Relaxed point defects in CsCuPtSe5 (P21/m)

Each is one defect in a periodic cell, named by the atoms that it adds and removes. Nearby atoms may have rearranged, and its site needn't be the most stable one. Unless it was free, the lattice is the bulk crystal's, which may come from another functional.

Cu in place of one Cs atom (Cs5Cu7Pt6Se30, charge -4), loosely relaxed in r2SCAN+rVV10:
48
Lattice="6.3679 7.3483 0.0003 4.3664 0 8.9986 8.3694 -7.3483 -8.998" pbc="T T T"
Pt 14.732 -0.037 -8.861
Cu 11.993 -1.804 -8.005
Se 13.052 0.093 -7.113
Se 8.889 -1.69 -5.513
Se 11.469 -5.538 -4.453
Cu 9.281 -5.46 -4.103
Cs 12.028 -2 -3.964
Cs 5.797 -1.905 -3.985
Se 13.396 1.866 -3.814
Se 7.946 -3.718 -1.876
Se 14.261 0.068 -1.899
Se 8.071 -0.04 -1.792
Se 7.977 3.682 -1.836
Se 14.431 -3.621 -1.742
Se 3.192 -1.86 -1.386
Cu 9.473 -5.53 -1.281
Se 11.911 -5.511 -1.253
Se 9.676 -1.764 -1.294
Se 16.025 -1.836 -1.339
Se 5.212 1.797 -1.275
Se 11.448 1.883 -1.195
Cu 9.099 1.857 -0.817
Pt 6.335 -0.04 -0.04
Pt 12.652 0.099 0.002
Pt 6.335 3.617 -0.009
Pt 12.656 3.657 -0.005
Pt 12.771 -3.607 0.078
Cu 10.026 -1.786 1.023
Cu 9.892 5.453 0.959
Se 7.5 -1.877 1.16
Se 13.872 -1.69 1.186
Se 15.881 1.861 1.198
Se 3.079 1.799 1.29
Se 7.456 5.417 1.258
Se 9.377 1.859 1.561
Se 4.651 0.018 1.742
Se 11.084 -3.719 1.827
Se 4.664 3.577 1.789
Se 11.055 0.125 1.946
Se 11.027 3.624 1.893
Se 6.92 -1.85 3.489
Se 6.82 5.372 3.53
Cs 6.696 1.783 4.148
Cs 13.62 1.877 4.122
Cs 10.006 5.626 4.97
Se 10.173 1.804 5.349
Se 5.94 -0.038 7.252
Cu 7.185 1.797 7.983

Cu in place of one Cs atom (Cs5Cu7Pt6Se30, charge -1, atomic moments summing to 0.7 μB), loosely relaxed in r2SCAN+rVV10:
48
Lattice="6.3679 7.3483 0.0003 4.3664 0 8.9986 8.3694 -7.3483 -8.998" pbc="T T T"
Cu 11.967 -1.853 -7.998
Se 13.166 0.012 -7.168
Se 8.912 -2.046 -5.445
Cu 7.685 -4.013 -5.113
Cs 12.117 -1.849 -3.986
Se 12.745 1.825 -4.003
Cs 5.661 -1.667 -3.895
Se 12.258 -5.54 -3.506
Se 14.423 -3.672 -1.85
Se 8.018 -3.637 -1.808
Se 14.371 -0.072 -1.838
Se 8.075 -0.036 -1.772
Se 8.054 3.673 -1.801
Se 3.259 -1.888 -1.316
Se 15.975 -1.852 -1.329
Se 9.632 -1.835 -1.335
Se 11.617 -5.577 -1.247
Se 5.231 1.808 -1.183
Se 11.717 1.824 -1.205
Cu 9.151 -5.537 -1.03
Cu 9.292 1.829 -0.958
Pt 12.744 -3.749 -0.052
Pt 6.381 -0.016 0.02
Pt 12.761 -0.027 0.048
Pt 6.38 3.625 0.011
Pt 6.39 7.289 -0.041
Pt 12.774 3.649 0.065
Cu 9.965 -1.85 1.001
Cu 10.005 5.465 1.015
Se 13.864 -1.923 1.185
Se 7.523 -1.845 1.224
Se 7.524 5.459 1.182
Se 15.872 1.693 1.288
Se 3.091 1.798 1.416
Se 9.542 1.793 1.398
Se 11.055 -3.811 1.714
Se 4.713 0.039 1.837
Se 4.711 3.583 1.834
Se 11.108 0.003 1.873
Se 11.111 3.58 1.892
Se 6.84 5.474 3.426
Se 6.882 -1.872 3.502
Cs 7.053 1.803 3.998
Cs 13.571 1.809 4.098
Cs 10.027 5.558 4.981
Se 10.265 1.911 5.542
Se 6.06 -0.093 7.141
Cu 7.122 1.792 8.086

Cu in place of one Cs atom (Cs5Cu7Pt6Se30, charge -3, atomic moments summing to 0.7 μB), loosely relaxed in r2SCAN+rVV10:
48
Lattice="6.3679 7.3483 0.0003 4.3664 0 8.9986 8.3694 -7.3483 -8.998" pbc="T T T"
Cu 12.018 -1.878 -8.083
Se 13.073 0.032 -7.177
Se 9.076 -1.939 -5.431
Cu 7.893 -3.852 -5.347
Cs 12.187 -1.823 -3.981
Cs 5.729 -1.652 -3.944
Se 13.101 2.168 -3.933
Se 12.098 -5.554 -3.496
Se 7.774 -3.828 -2.029
Se 14.492 -3.694 -1.922
Se 14.3 -0.097 -1.81
Se 8.09 -0.031 -1.783
Se 8.049 3.649 -1.74
Se 15.978 -1.8 -1.421
Se 9.713 -1.744 -1.403
Se 3.238 -1.879 -1.306
Se 11.539 -5.521 -1.194
Se 5.238 1.8 -1.185
Se 11.542 1.678 -1.118
Cu 15.397 1.835 -0.956
Cu 9.179 1.808 -0.759
Pt 12.832 -3.712 -0.092
Pt 6.377 -0.061 -0.019
Pt 6.359 3.631 0.043
Pt 12.665 3.557 -0.032
Pt 12.72 -0.082 0.115
Cu 10.115 -1.78 0.894
Cu 9.993 5.43 1.021
Se 7.563 -1.941 1.07
Se 13.94 -1.916 1.162
Se 7.497 5.486 1.209
Se 15.554 1.441 1.352
Se 3.1 1.764 1.419
Se 11.114 -3.749 1.614
Se 9.523 1.796 1.599
Se 4.734 -0.01 1.834
Se 4.682 3.58 1.848
Se 11.125 3.586 1.944
Se 11.13 0.018 2.006
Se 6.963 -1.891 3.399
Se 6.935 5.434 3.487
Cs 6.947 1.776 4.049
Cs 13.666 1.832 4.269
Cs 10.112 5.55 4.985
Se 10.181 1.918 5.506
Se 6.02 -0.071 7.166
Cu 7.135 1.792 8.085
Pt 10.707 7.326 8.983

Cu in place of one Pt atom (Cs6Cu7Pt5Se30, charge -1), relaxed in r2SCAN+rVV10:
48
Lattice="6.3679 7.3483 0.0003 4.3664 0 8.9986 8.3694 -7.3483 -8.998" pbc="T T T"
Cu 14.264 -0.054 -8.637
Cu 11.927 -1.78 -7.998
Se 12.711 0.096 -6.827
Se 8.864 -1.868 -5.539
Cs 9.103 -5.526 -4.985
Cs 5.687 -1.823 -4.045
Cs 12.059 -1.965 -3.935
Se 12.252 1.787 -3.469
Se 12.37 -5.684 -3.387
Se 8.024 -0.071 -1.867
Se 8.033 -3.654 -1.839
Se 14.382 -3.696 -1.792
Se 14.385 -0.084 -1.835
Se 8.08 3.73 -1.808
Se 3.386 -1.93 -1.375
Se 9.604 -1.853 -1.375
Se 15.96 -1.864 -1.331
Se 11.606 1.821 -1.201
Se 5.272 1.869 -1.213
Se 11.624 -5.661 -1.127
Cu 9.207 -5.545 -1.041
Cu 9.14 1.799 -0.992
Pt 12.717 -3.767 0.026
Pt 6.382 0.011 -0.029
Pt 12.73 -0.026 -0.009
Pt 6.377 3.731 -0.03
Pt 12.741 3.661 -0.018
Cu 9.97 -1.824 0.957
Cu 9.881 5.558 0.994
Se 7.44 5.635 1.136
Se 13.828 -1.892 1.176
Se 7.505 -1.841 1.152
Se 3.12 1.817 1.271
Se 9.522 1.83 1.332
Se 15.688 1.939 1.343
Se 11.021 -3.749 1.811
Se 11.094 0.049 1.831
Se 4.72 0.07 1.802
Se 4.683 3.642 1.767
Se 11.066 3.655 1.787
Se 6.864 -1.767 3.419
Se 6.803 5.55 3.432
Cs 7.063 1.921 3.894
Cs 13.405 1.85 4.03
Cs 10.06 5.462 4.983
Se 10.255 1.839 5.507
Se 6.386 -0.112 6.757
Cu 7.176 1.739 7.927

Cu in place of one Pt atom (Cs6Cu7Pt5Se30, charge -3), loosely relaxed in r2SCAN+rVV10:
48
Lattice="6.3679 7.3483 0.0003 4.3664 0 8.9986 8.3694 -7.3483 -8.998" pbc="T T T"
Cu 11.915 -1.818 -7.924
Se 12.669 0.122 -6.744
Se 8.972 -1.789 -5.505
Cs 9.044 -5.471 -5.011
Cs 5.755 -1.845 -4.059
Cs 12.181 -2.029 -3.828
Se 12.242 1.744 -3.489
Se 12.23 -5.813 -3.448
Se 8.021 -0.025 -1.858
Se 8.023 -3.618 -1.834
Se 14.645 -0.103 -1.786
Se 8.098 3.687 -1.806
Se 14.321 -3.625 -1.58
Se 3.368 -1.921 -1.434
Se 9.601 -1.813 -1.376
Se 16.63 -1.435 -1.284
Se 11.692 1.774 -1.192
Se 5.209 1.852 -1.235
Se 11.571 -5.604 -1.147
Cu 9.194 -5.442 -1.011
Cu 9.226 1.794 -0.978
Pt 6.363 3.7 -0.056
Pt 6.378 -3.676 -0.011
Pt 12.874 -0.065 -0.018
Pt 6.357 0.016 -0.031
Pt 12.543 -3.789 0.051
Cu 18.253 -0.313 0.127
Cu 9.991 -1.806 0.941
Cu 9.835 5.548 0.941
Se 13.881 -1.988 1.122
Se 7.36 5.669 1.059
Se 7.504 -1.815 1.158
Se 3.115 1.773 1.221
Se 9.552 1.784 1.359
Se 15.6 1.899 1.387
Se 4.702 0.031 1.802
Se 11.193 0.014 1.819
Se 4.674 3.599 1.752
Se 11.045 3.661 1.769
Se 10.895 -3.742 1.896
Se 6.92 -1.722 3.449
Se 6.83 5.618 3.379
Cs 6.98 1.989 3.991
Cs 13.383 1.866 4.066
Cs 10.086 5.401 4.872
Se 10.205 1.79 5.479
Se 6.275 -0.115 6.72
Cu 7.033 1.73 7.91

Cu in place of one Pt atom (Cs6Cu7Pt5Se30, charge -2, atomic moments summing to 0.7 μB), loosely relaxed in r2SCAN+rVV10:
48
Lattice="6.3679 7.3483 0.0003 4.3664 0 8.9986 8.3694 -7.3483 -8.998" pbc="T T T"
Cu 11.926 -1.768 -7.841
Se 12.722 0.154 -6.693
Se 8.935 -1.837 -5.522
Cs 9.075 -5.485 -4.986
Cs 5.725 -1.864 -4.067
Cs 12.148 -2.009 -3.837
Se 12.242 1.731 -3.481
Se 12.259 -5.762 -3.418
Se 8.012 -0.05 -1.87
Se 8.014 -3.621 -1.831
Se 14.566 -0.071 -1.764
Se 8.086 3.682 -1.818
Se 14.417 -3.698 -1.743
Se 3.379 -1.96 -1.412
Se 9.588 -1.828 -1.381
Se 16.431 -1.538 -1.21
Se 5.227 1.842 -1.23
Se 11.654 1.795 -1.196
Se 11.61 -5.599 -1.135
Cu 9.213 -5.442 -1.003
Cu 9.187 1.779 -0.986
Pt 6.356 3.711 -0.061
Pt 6.359 -3.673 -0.015
Pt 12.719 -3.746 0.013
Pt 6.366 0.007 -0.033
Pt 12.816 -0.032 0.002
Cu 18.175 -0.332 0.114
Cu 9.981 -1.8 0.94
Cu 9.83 5.548 0.965
Se 7.357 5.678 1.041
Se 13.893 -1.903 1.173
Se 7.498 -1.831 1.162
Se 3.097 1.79 1.24
Se 9.519 1.808 1.347
Se 15.705 1.968 1.388
Se 11.029 -3.71 1.819
Se 4.694 0.049 1.789
Se 11.132 0.049 1.821
Se 4.678 3.6 1.76
Se 11.035 3.657 1.773
Se 6.792 5.606 3.347
Se 6.885 -1.751 3.441
Cs 7.009 1.954 3.945
Cs 13.391 1.858 4.023
Cs 10.041 5.398 4.924
Se 10.229 1.788 5.489
Se 6.329 -0.161 6.744
Cu 7.104 1.697 7.901

Cu in place of one Se atom (Cs6Cu7Pt6Se29, charge +1), loosely relaxed in r2SCAN+rVV10:
48
Lattice="6.3679 7.3483 0.0003 4.3664 0 8.9986 8.3694 -7.3483 -8.998" pbc="T T T"
Cu 12.06 -1.816 -8.184
Se 13.236 -0.007 -7.181
Se 8.95 -1.831 -5.649
Cs 9.232 -5.441 -4.914
Cs 5.708 -1.757 -4.175
Cs 12.111 -1.83 -4.063
Se 12.284 1.852 -3.549
Se 7.928 -3.563 -2.018
Se 14.426 -0.02 -1.965
Se 14.402 -3.711 -1.89
Se 8.023 -0.052 -1.928
Se 8.056 3.728 -1.899
Se 11.954 -5.528 -1.504
Se 3.323 -1.873 -1.46
Se 9.578 -1.862 -1.46
Se 16.031 -1.868 -1.522
Se 11.562 1.834 -1.293
Se 5.288 1.857 -1.25
Cu 9.1 1.816 -1.018
Cu 16.607 0.437 -0.573
Cu 14.739 1.972 -0.592
Pt 6.338 -3.669 -0.1
Pt 12.787 -3.683 -0.066
Pt 6.407 0 -0.078
Pt 12.762 0.013 -0.122
Pt 6.427 3.681 -0.055
Pt 0.141 -0.02 -0.044
Cu 10.027 -1.859 0.859
Cu 3.688 -1.839 0.866
Se 7.536 -1.856 1.084
Se 13.914 -1.832 1.071
Se 7.6 5.492 1.132
Se 3.183 1.838 1.301
Se 9.523 1.814 1.298
Se 15.915 1.857 1.414
Se 11.131 0.041 1.717
Se 11.175 -3.716 1.753
Se 4.766 0.053 1.761
Se 4.752 3.636 1.759
Se 11.113 3.611 1.775
Se 6.877 -1.864 3.343
Se 6.902 5.563 3.396
Cs 6.983 1.837 3.997
Cs 13.408 1.814 3.981
Cs 10.143 5.56 4.917
Se 10.239 1.912 5.469
Se 6.124 -0.053 7.124
Cu 7.237 1.832 7.965

Cu in place of one Se atom (Cs6Cu7Pt6Se29, charge -1), loosely relaxed in r2SCAN+rVV10:
48
Lattice="6.3679 7.3483 0.0003 4.3664 0 8.9986 8.3694 -7.3483 -8.998" pbc="T T T"
Cu 12.017 -1.832 -8.031
Se 13.19 0.013 -7.149
Se 8.959 -1.836 -5.513
Cs 9.152 -5.518 -5.024
Cs 5.657 -1.553 -4.166
Cs 12.15 -1.699 -3.955
Se 12.279 -5.438 -3.379
Se 12.584 2.399 -3.288
Cu 7.691 -3.607 -1.918
Se 8.021 -0.172 -1.923
Se 8.03 3.711 -1.87
Se 14.443 -3.57 -1.822
Se 14.446 0.075 -1.823
Se 9.468 -2.116 -1.688
Se 3.304 -1.878 -1.371
Se 16.014 -1.742 -1.364
Se 5.267 1.792 -1.222
Se 11.506 1.792 -1.193
Se 11.623 -5.486 -1.108
Cu 9.053 1.76 -1.022
Cu 14.579 1.939 -0.327
Pt 6.374 -0.128 -0.101
Pt 12.821 -3.669 0.029
Pt 0.073 0.002 0
Pt 12.713 -0.018 -0.044
Pt 6.395 3.63 -0.021
Pt 12.603 3.481 0.179
Cu 10.01 -2.006 0.629
Cu 10.022 5.418 0.955
Se 7.494 -2.028 1.052
Se 13.92 -1.79 1.194
Se 7.547 5.471 1.158
Se 9.349 1.682 1.321
Se 3.182 1.773 1.321
Se 15.965 1.833 1.497
Se 10.966 -0.092 1.666
Se 11.162 -3.695 1.841
Se 4.788 -0.023 1.793
Se 4.733 3.589 1.799
Se 10.771 3.503 2.069
Se 6.856 -1.878 3.353
Se 6.914 5.472 3.438
Cs 7.013 1.827 4.014
Cs 13.434 1.831 3.968
Cs 10.106 5.609 4.995
Se 10.234 1.994 5.498
Se 6.084 -0.061 7.167
Cu 7.173 1.86 7.99

Cu in place of one Se atom (Cs6Cu7Pt6Se29, charge -3), loosely relaxed in r2SCAN+rVV10:
48
Lattice="6.3679 7.3483 0.0003 4.3664 0 8.9986 8.3694 -7.3483 -8.998" pbc="T T T"
Cu 11.994 -1.758 -8.145
Se 13.08 0.117 -7.069
Se 9.024 -1.861 -5.554
Cs 9.183 -5.527 -4.839
Cs 5.768 -1.786 -4.088
Cs 12.198 -1.752 -4.048
Se 12.186 1.867 -3.504
Cu 13.036 -5.488 -2.57
Se 7.956 -3.619 -1.875
Se 14.152 -3.578 -1.877
Se 8.071 3.674 -1.886
Se 8.01 -0.047 -1.842
Se 14.449 -0.023 -1.845
Se 3.687 -2.394 -1.476
Se 16.436 -1.285 -1.462
Se 9.592 -1.869 -1.404
Se 5.151 1.833 -1.246
Se 11.619 1.768 -1.198
Se 11.244 -5.402 -1.142
Cu 9.116 1.788 -0.927
Cu 15.189 1.896 -0.669
Pt 12.571 -7.249 -0.062
Pt 6.349 3.7 -0.113
Pt 12.496 -3.65 -0.006
Pt 12.776 -0.06 -0.031
Pt 6.326 -0.009 -0.044
Pt 12.756 3.63 0.019
Cu 9.959 5.466 0.825
Cu 10.029 -1.874 0.905
Se 7.489 5.594 0.968
Se 13.925 -1.929 1.097
Se 7.507 -1.831 1.148
Se 3.04 1.839 1.215
Se 9.554 1.808 1.375
Se 15.751 1.823 1.61
Se 4.622 0.023 1.74
Se 4.667 3.659 1.707
Se 11.137 -0.007 1.817
Se 11.108 3.616 1.868
Se 10.992 -3.73 1.979
Se 7.002 5.525 3.313
Se 6.933 -1.842 3.442
Cs 6.908 1.851 3.908
Cs 13.315 1.817 4.111
Cs 10.123 5.379 4.913
Se 10.087 1.806 5.457
Se 5.782 -0.056 6.976
Cu 6.903 1.826 7.95

Cu in place of one Se atom (Cs6Cu7Pt6Se29, charge -2, atomic moments summing to 0.8 μB), loosely relaxed in r2SCAN+rVV10:
48
Lattice="6.3679 7.3483 0.0003 4.3664 0 8.9986 8.3694 -7.3483 -8.998" pbc="T T T"
Cu 11.991 -1.785 -8.043
Se 13.071 0.134 -7.093
Se 8.98 -1.864 -5.524
Cs 9.19 -5.519 -4.848
Cs 5.722 -1.789 -4.103
Cs 12.175 -1.747 -4.032
Se 12.226 1.852 -3.491
Se 7.939 -3.6 -1.885
Se 14.236 -3.589 -1.874
Se 8.049 3.677 -1.9
Se 7.992 -0.048 -1.847
Se 14.457 -0.009 -1.806
Se 3.673 -2.413 -1.458
Se 9.567 -1.847 -1.403
Se 16.324 -1.439 -1.364
Se 5.146 1.821 -1.261
Se 11.334 -5.339 -1.169
Se 11.614 1.778 -1.201
Cu 9.108 1.794 -0.949
Cu 15.275 1.934 -0.75
Pt 12.544 -7.263 -0.098
Pt 6.332 3.685 -0.12
Pt 12.604 -3.613 0.034
Pt 6.31 -0.01 -0.049
Pt 12.772 -0.026 -0.007
Pt 12.743 3.645 0.011
Cu 9.93 5.469 0.836
Cu 10.014 -1.852 0.906
Se 7.461 5.582 0.96
Se 7.492 -1.825 1.148
Se 13.927 -1.869 1.162
Se 3.049 1.83 1.23
Se 9.547 1.825 1.352
Se 15.778 1.872 1.544
Se 4.607 0.018 1.742
Se 4.676 3.622 1.73
Se 11.113 0.019 1.818
Se 11.042 -3.704 1.937
Se 11.104 3.619 1.872
Se 6.935 5.523 3.29
Se 6.883 -1.832 3.429
Cs 6.941 1.827 3.876
Cs 13.335 1.83 4.09
Cs 10.068 5.369 4.915
Se 10.098 1.795 5.451
Cu 4.766 1.807 6.434
Se 5.802 -0.112 6.989
Cu 6.937 1.796 7.935

Pt in place of one Cs atom (Cs5Cu6Pt7Se30, charge +1), loosely relaxed in r2SCAN+rVV10:
48
Lattice="6.3679 7.3483 0.0003 4.3664 0 8.9986 8.3694 -7.3483 -8.998" pbc="T T T"
Cu 11.953 -2.05 -8.127
Se 13.074 -0.082 -7.562
Pt 8.273 -4.498 -5.545
Se 8.855 -2.135 -5.531
Se 14.878 0.477 -5.26
Se 9.992 -5.48 -4.038
Cs 12.176 -1.938 -4.036
Cs 5.734 -1.797 -3.923
Se 12.519 1.867 -3.255
Se 14.513 -3.775 -1.857
Se 14.354 -0.095 -1.772
Se 8.134 3.676 -1.758
Se 7.994 -3.674 -1.746
Se 8.122 -0.125 -1.735
Se 12.022 -5.593 -1.533
Cu 9.585 -5.515 -1.535
Se 15.977 -1.876 -1.442
Se 9.687 -1.923 -1.282
Se 3.407 -1.973 -1.194
Se 5.357 1.786 -1.131
Se 11.64 1.793 -1.035
Cu 2.926 1.781 -0.83
Cu 9.17 1.779 -0.835
Pt 12.837 -3.784 -0.083
Pt 6.481 3.612 0.041
Pt 6.447 -0.068 0.07
Pt 12.778 -0.068 0.099
Pt 12.773 3.625 0.134
Se 15.882 1.679 0.921
Cu 10.014 -1.835 1.066
Se 13.912 -1.96 1.151
Cu 9.794 5.441 1.186
Se 7.566 -1.899 1.298
Se 7.386 5.497 1.367
Se 3.216 1.761 1.514
Se 9.559 1.778 1.498
Se 11.134 -3.888 1.623
Se 4.814 3.577 1.841
Se 4.76 -0.051 1.866
Se 11.16 -0.012 1.965
Se 11.101 3.599 1.966
Se 6.916 -1.936 3.567
Cs 13.61 1.776 4.041
Cs 7.006 1.692 4.073
Cs 10.072 5.577 5.019
Se 10.286 1.844 5.571
Se 6.314 -0.147 7.231
Pt 4.506 -0.1 8.841

Pt in place of one Cs atom (Cs5Cu6Pt7Se30, charge +3), loosely relaxed in r2SCAN+rVV10:
48
Lattice="6.3679 7.3483 0.0003 4.3664 0 8.9986 8.3694 -7.3483 -8.998" pbc="T T T"
Cu 11.895 -2.131 -8.184
Se 13.008 -0.11 -7.736
Pt 8.474 -4.799 -5.886
Se 14.224 0.267 -5.675
Se 8.967 -2.411 -5.643
Se 10.659 -5.471 -5.014
Cs 5.752 -1.844 -3.95
Cs 12.04 -2.024 -3.822
Se 12.481 1.798 -3.399
Se 14.485 -3.803 -1.87
Se 14.376 -0.071 -1.908
Se 8.073 -3.683 -1.812
Se 8.02 -0.083 -1.666
Se 11.833 -5.596 -1.63
Se 15.946 -1.916 -1.496
Se 8.061 3.725 -1.522
Cu 9.437 -5.58 -1.306
Se 9.608 -1.874 -1.284
Se 11.668 1.789 -1.158
Se 3.386 -1.933 -1.105
Cu 9.223 1.774 -0.853
Se 5.357 1.854 -0.75
Cu 2.914 1.837 -0.716
Pt 12.754 -3.836 -0.162
Pt 12.808 -0.05 0.015
Pt 12.822 3.581 0.065
Pt 6.483 -0.072 0.246
Pt 6.432 3.777 0.319
Se 13.851 -2.004 1.034
Cu 10.05 -1.832 1.044
Se 15.785 1.717 1.118
Cu 9.963 5.543 1.216
Se 7.62 -1.978 1.272
Se 7.51 5.767 1.353
Se 9.637 1.737 1.465
Se 11.1 -3.92 1.614
Se 3.241 1.755 1.735
Se 11.238 -0.026 1.905
Se 11.156 3.552 1.907
Se 4.736 3.698 2.072
Se 4.973 -0.111 2.21
Se 6.838 -1.823 3.502
Cs 7.168 1.883 4.074
Cs 13.455 1.808 4.225
Cs 10.097 5.593 5.138
Se 10.163 1.903 5.949
Se 6.384 -0.059 7.221
Pt 4.509 0.02 8.752

Pt in place of one Cs atom (Cs5Cu6Pt7Se30, charge -1), loosely relaxed in r2SCAN+rVV10:
48
Lattice="6.3679 7.3483 0.0003 4.3664 0 8.9986 8.3694 -7.3483 -8.998" pbc="T T T"
Pt 8.373 -7.295 -8.861
Cu 12.063 -1.842 -7.966
Se 13.01 0.155 -7.067
Se 8.805 -1.781 -5.799
Se 15.126 -1.617 -5.251
Pt 13.719 0.336 -4.583
Cs 5.752 -1.667 -4.046
Cs 11.768 -2.35 -3.94
Se 12.328 2.106 -3.813
Se 12.297 -5.716 -3.418
Se 14.447 -0.088 -2.2
Se 8.072 -3.562 -1.916
Se 14.522 -3.649 -1.833
Se 7.983 0.019 -1.789
Se 7.984 3.814 -1.682
Se 11.66 1.919 -1.437
Se 16.312 -2.124 -1.297
Se 9.591 -1.739 -1.345
Se 11.61 -5.536 -1.176
Se 3.244 -1.797 -1.202
Cu 15.392 1.782 -1.088
Cu 9.229 1.903 -1.108
Se 5.231 1.908 -0.997
Pt 12.77 0.083 -0.317
Pt 6.401 -3.646 -0.102
Pt 12.771 -3.638 -0.098
Pt 6.37 0.031 0.084
Pt 6.398 3.73 0.217
Cu 10.006 -1.805 0.958
Se 13.929 -1.741 0.951
Cu 9.942 5.558 1.136
Se 7.538 -1.85 1.182
Se 9.573 1.854 1.223
Se 15.816 1.944 1.27
Se 7.488 5.614 1.417
Se 3.135 1.852 1.576
Se 11.206 0.101 1.658
Se 11.148 -3.683 1.775
Se 11.139 3.623 1.76
Se 4.757 0.071 1.955
Se 4.744 3.648 2.039
Se 6.922 -1.899 3.467
Cs 13.358 1.802 4.013
Cs 7.107 1.847 4.054
Cs 10.093 5.533 4.965
Se 10.222 1.947 5.718
Se 6.018 -0.03 7.272
Cu 7.068 1.826 8.277

Pt in place of one Cs atom (Cs5Cu6Pt7Se30, charge -3), loosely relaxed in r2SCAN+rVV10:
48
Lattice="6.3679 7.3483 0.0003 4.3664 0 8.9986 8.3694 -7.3483 -8.998" pbc="T T T"
Cu 12.168 -1.782 -7.972
Se 13.38 -0.059 -6.792
Se 8.843 -1.639 -5.643
Se 14.951 -1.259 -5.094
Cs 11.819 -2.425 -4.104
Cs 5.782 -1.634 -4.058
Pt 13.623 0.529 -4.116
Se 12.199 2.305 -3.524
Se 12.18 -5.739 -3.276
Se 8.094 3.73 -2.081
Se 14.363 -0.013 -1.883
Se 14.476 -3.6 -1.763
Se 8.047 -3.527 -1.84
Se 8.127 -0.014 -1.84
Se 3.294 -1.829 -1.525
Se 5.213 1.741 -1.373
Se 16.346 -2.123 -1.305
Se 9.704 -1.776 -1.291
Se 11.577 1.965 -1.176
Se 11.626 -5.57 -0.97
Cu 9.095 1.924 -0.939
Cu 15.342 1.873 -0.873
Pt 6.485 3.527 -0.258
Pt 6.387 -0.016 -0.092
Pt 12.7 0.128 -0.062
Pt 6.38 -3.581 0.006
Pt 12.794 -3.637 0.045
Pt 6.463 7.248 0.147
Cu 9.898 5.493 0.856
Cu 10.05 -1.797 1.027
Se 13.952 -1.718 1.105
Se 7.522 5.254 1.126
Se 7.561 -1.773 1.21
Se 3.2 1.872 1.345
Se 9.47 1.927 1.387
Se 15.866 1.901 1.418
Se 4.704 0.009 1.711
Se 4.96 3.565 1.689
Se 11.091 3.695 1.822
Se 11.126 -3.707 1.879
Se 11.102 0.136 1.876
Se 6.918 -1.785 3.497
Cs 13.446 1.887 3.925
Cs 6.93 1.905 4.08
Cs 9.926 5.538 4.809
Se 10.215 1.843 5.333
Se 5.949 -0.107 7.152
Cu 7.089 1.763 8.041

Pt in place of one Cs atom (Cs5Cu6Pt7Se30, charge +2, atomic moments summing to 0.7 μB), relaxed in r2SCAN+rVV10:
48
Lattice="6.3679 7.3483 0.0003 4.3664 0 8.9986 8.3694 -7.3483 -8.998" pbc="T T T"
Cu 11.932 -2.069 -8.122
Se 13.082 -0.072 -7.589
Pt 8.516 -4.676 -5.807
Se 8.993 -2.271 -5.591
Se 14.16 0.432 -5.498
Se 10.716 -5.382 -5.055
Cs 5.787 -1.917 -3.956
Cs 12.117 -2.049 -3.852
Se 12.445 1.712 -3.349
Se 14.375 -0.034 -1.861
Se 14.518 -3.761 -1.806
Se 8.09 -3.707 -1.751
Se 8.05 -0.111 -1.676
Se 8.099 3.685 -1.683
Se 11.887 -5.581 -1.543
Se 15.99 -1.86 -1.443
Se 9.632 -1.9 -1.27
Cu 9.478 -5.585 -1.226
Se 3.377 -1.945 -1.206
Se 11.648 1.82 -1.098
Se 5.343 1.796 -0.925
Cu 9.208 1.772 -0.852
Cu 2.941 1.785 -0.829
Pt 12.789 -3.788 -0.091
Pt 12.792 -0.018 0.054
Pt 12.812 3.606 0.107
Pt 6.479 3.668 0.144
Pt 6.443 -0.091 0.179
Se 13.89 -1.935 1.083
Cu 10.015 -1.82 1.07
Se 15.831 1.748 1.185
Cu 9.892 5.476 1.153
Se 7.589 -1.938 1.313
Se 7.471 5.582 1.343
Se 9.593 1.763 1.485
Se 11.118 -3.861 1.667
Se 3.225 1.793 1.65
Se 11.193 -0.007 1.928
Se 11.13 3.578 1.932
Se 4.837 3.668 1.936
Se 4.834 -0.093 2.05
Se 6.863 -1.881 3.561
Cs 7.034 1.767 4.094
Cs 13.471 1.771 4.185
Cs 10.029 5.571 5.044
Se 10.137 1.816 5.763
Se 6.295 -0.1 7.212
Pt 4.514 -0.018 8.844

Pt in place of one Cs atom (Cs5Cu6Pt7Se30, charge -2, atomic moments summing to 0.7 μB), loosely relaxed in r2SCAN+rVV10:
48
Lattice="6.3679 7.3483 0.0003 4.3664 0 8.9986 8.3694 -7.3483 -8.998" pbc="T T T"
Pt 8.375 -7.294 -8.89
Cu 12.049 -1.86 -8.009
Se 13.011 0.132 -7.124
Se 8.856 -1.797 -5.824
Pt 13.786 0.311 -4.695
Se 12.589 2.268 -4.116
Cs 5.788 -1.655 -4.039
Cs 11.789 -2.317 -3.892
Se 12.232 -5.733 -3.481
Se 14.381 -0.059 -2.232
Se 14.557 -3.655 -1.883
Se 7.979 -3.555 -1.892
Se 8.016 0.033 -1.724
Se 7.97 3.783 -1.664
Se 16.376 -2.178 -1.337
Se 9.596 -1.738 -1.29
Se 11.6 1.977 -1.337
Se 11.595 -5.542 -1.221
Se 3.241 -1.827 -1.225
Cu 15.306 1.806 -1.081
Se 5.229 1.88 -1.013
Cu 9.227 1.922 -0.97
Pt 12.736 0.116 -0.293
Pt 12.78 -3.645 -0.164
Pt 6.366 -3.628 -0.006
Pt 6.37 0.025 0.11
Pt 6.371 3.716 0.216
Se 13.92 -1.744 0.899
Cu 10.02 -1.784 1.009
Cu 9.927 5.536 1.109
Se 7.547 -1.836 1.246
Se 15.813 1.963 1.234
Se 9.537 1.854 1.385
Se 7.473 5.598 1.397
Se 3.105 1.834 1.544
Se 11.181 -3.693 1.718
Se 11.21 0.121 1.735
Se 11.119 3.635 1.862
Se 4.724 0.056 1.951
Se 4.705 3.638 2.038
Se 6.924 -1.856 3.541
Se 6.765 5.637 3.731
Cs 7.058 1.826 4.089
Cs 13.497 1.813 4.094
Cs 10.082 5.517 4.947
Se 10.212 1.945 5.691
Se 6.016 -0.056 7.248
Cu 7.064 1.807 8.241
